Relaxed structures: Al0.6875Ga0.3125N/AlN on Al0.54Ga0.46N(10−10)

Each layer is strained to the substrate's lattice, and an alloy is one quasirandom cell.

Bulk Al0.6875Ga0.3125N, strained in its (10-10) plane (11 Al, 5 Ga and 16 N atoms), relaxed in r2SCAN+rVV10:
32
Lattice="10.134 0 0 0 6.278 0 0 -3.139 5.3986" pbc="T T T"
N 0.7 1.569 0.901
Al 3.788 1.571 0.9
N 5.694 1.572 0.902
Ga 8.863 1.569 0.898
N 0.683 4.71 0.942
Ga 3.806 4.705 0.908
N 5.763 4.706 0.904
Ga 8.851 4.708 0.904
Al 1.279 0.004 1.799
N 3.176 0.034 1.817
Al 6.298 0.007 1.801
N 8.185 0.005 1.796
Al 1.266 3.136 1.805
N 3.166 3.104 1.82
Al 6.311 3.132 1.803
N 8.208 3.133 1.835
N 0.677 -0.037 3.583
Al 3.8 -0.006 3.599
N 5.703 -0.002 3.604
Ga 8.852 -0.005 3.602
Al 3.802 3.145 3.597
N 5.699 3.141 3.6
Al 8.848 3.143 3.599
N 0.619 3.179 3.583
Al 1.277 -1.575 4.495
N 3.188 -1.572 4.493
Al 6.297 -1.572 4.498
N 8.196 -1.605 4.479
Ga 1.271 1.577 4.49
N 3.225 1.572 4.455
Al 6.309 1.572 4.49
N 8.213 1.604 4.473

Bulk AlN, strained in its (10-10) plane (AlN), relaxed in r2SCAN+rVV10:
{"group": "Cmc2_1", "cell": {"a": 3.139, "b": 5.326, "c": 5.067}, "sites": [["Al", "4a", 0, 0.3328, 0.2518], ["N", "4a", 0, 0.3313, 0.8732]]}

A superlattice of the two layers (54 Al, 10 Ga and 64 N atoms), relaxed in r2SCAN:
128
Lattice="10.134 0 0 0 6.278 0 0 0 21.4499" pbc="T T T"
N 0.701 1.57 0.917
Al 3.792 1.573 0.912
N 5.703 1.574 0.915
Ga 8.867 1.575 0.894
N 0.707 4.709 0.907
Ga 3.798 4.706 0.904
N 5.762 4.705 0.911
Ga 8.866 4.704 0.893
N 3.182 0.034 1.824
Al 6.302 0.005 1.806
N 8.192 0.002 1.785
Al 1.27 3.142 1.807
N 3.171 3.105 1.829
Al 6.315 3.135 1.812
N 8.213 3.138 1.837
Al 1.283 6.277 1.797
Al 3.807 3.146 3.604
N 5.705 3.141 3.607
Al 8.853 3.145 3.603
N 0.624 3.181 3.584
N 0.681 6.238 3.582
Al 3.806 6.271 3.604
N 5.71 6.276 3.609
Ga 8.856 6.272 3.6
Ga 1.275 1.575 4.489
N 3.231 1.571 4.461
Al 6.315 1.572 4.494
N 8.219 1.604 4.477
Al 1.281 4.703 4.498
N 3.193 4.706 4.498
Al 6.303 4.706 4.503
N 8.201 4.674 4.484
N 0.689 1.57 6.342
Ga 3.81 1.567 6.314
N 5.769 1.567 6.306
Ga 8.855 1.569 6.313
N 0.704 4.708 6.3
Al 3.793 4.71 6.302
N 5.699 4.711 6.304
Ga 8.868 4.709 6.306
Al 1.283 3.144 7.199
Al 6.303 3.147 7.202
N 8.191 3.145 7.211
N 3.181 3.176 7.221
N 3.17 6.24 7.223
Al 1.27 6.273 7.205
Al 6.316 6.27 7.203
N 8.212 6.272 7.247
N 0.622 0.034 8.979
Al 3.803 0 9.001
N 5.705 0.002 8.997
Al 8.848 0.001 9.016
N 0.681 3.105 8.98
Al 3.801 3.137 9.005
N 5.711 3.137 9.003
Ga 8.854 3.137 9.024
N 8.216 1.53 9.921
Al 1.267 1.562 9.889
N 3.181 1.566 9.88
Al 6.312 1.565 9.888
Ga 1.275 4.714 9.895
N 3.241 4.71 9.893
Al 6.31 4.712 9.889
N 8.221 4.747 9.921
N 0.641 1.568 11.68
Al 3.786 1.568 11.675
N 5.701 1.568 11.683
Al 8.853 1.564 11.691
N 0.621 4.709 11.731
Al 3.8 4.709 11.69
N 5.711 4.709 11.689
Al 8.843 4.713 11.697
Al 1.253 0.004 12.572
N 3.171 0 12.555
Al 6.32 0.002 12.564
N 8.236 0.003 12.571
Al 1.253 3.134 12.569
N 3.171 3.138 12.553
Al 6.32 3.136 12.561
N 8.237 3.135 12.559
Al 3.786 0 14.345
Al 3.786 3.138 14.344
Al 8.853 3.138 14.347
N 0.639 0.003 14.36
N 5.703 0.001 14.353
Al 8.853 0.001 14.353
N 0.638 3.136 14.358
N 5.704 3.138 14.352
Al 1.254 1.57 15.234
N 3.172 1.57 15.22
Al 6.319 1.569 15.229
N 8.237 1.57 15.221
Al 1.253 4.708 15.23
N 3.172 4.708 15.22
Al 6.319 4.708 15.228
N 8.238 4.708 15.22
N 0.637 1.57 17.021
Al 3.787 1.57 17.007
N 5.704 1.57 17.018
Al 8.853 1.57 17.005
N 0.639 4.709 17.021
Al 3.785 4.709 17.011
N 5.704 4.709 17.019
Al 8.853 4.708 17.006
Al 1.253 0.001 17.896
N 3.171 0.003 17.884
Al 6.319 0.001 17.895
N 8.238 0.001 17.875
Al 1.253 3.138 17.895
N 3.171 3.136 17.884
Al 6.319 3.139 17.895
N 8.237 3.139 17.874
N 0.638 0.004 19.688
Al 3.79 0.006 19.672
N 5.702 0 19.687
Al 8.855 0.003 19.659
N 0.638 3.136 19.687
Al 3.79 3.134 19.67
N 5.702 3.139 19.685
Al 8.856 3.137 19.655
N 8.223 1.573 20.506
N 3.163 4.708 20.51
N 8.232 4.706 20.5
Al 1.265 1.57 20.564
N 3.182 1.57 20.563
Al 6.31 1.571 20.567
Al 1.257 4.708 20.553
Al 6.322 4.708 20.558
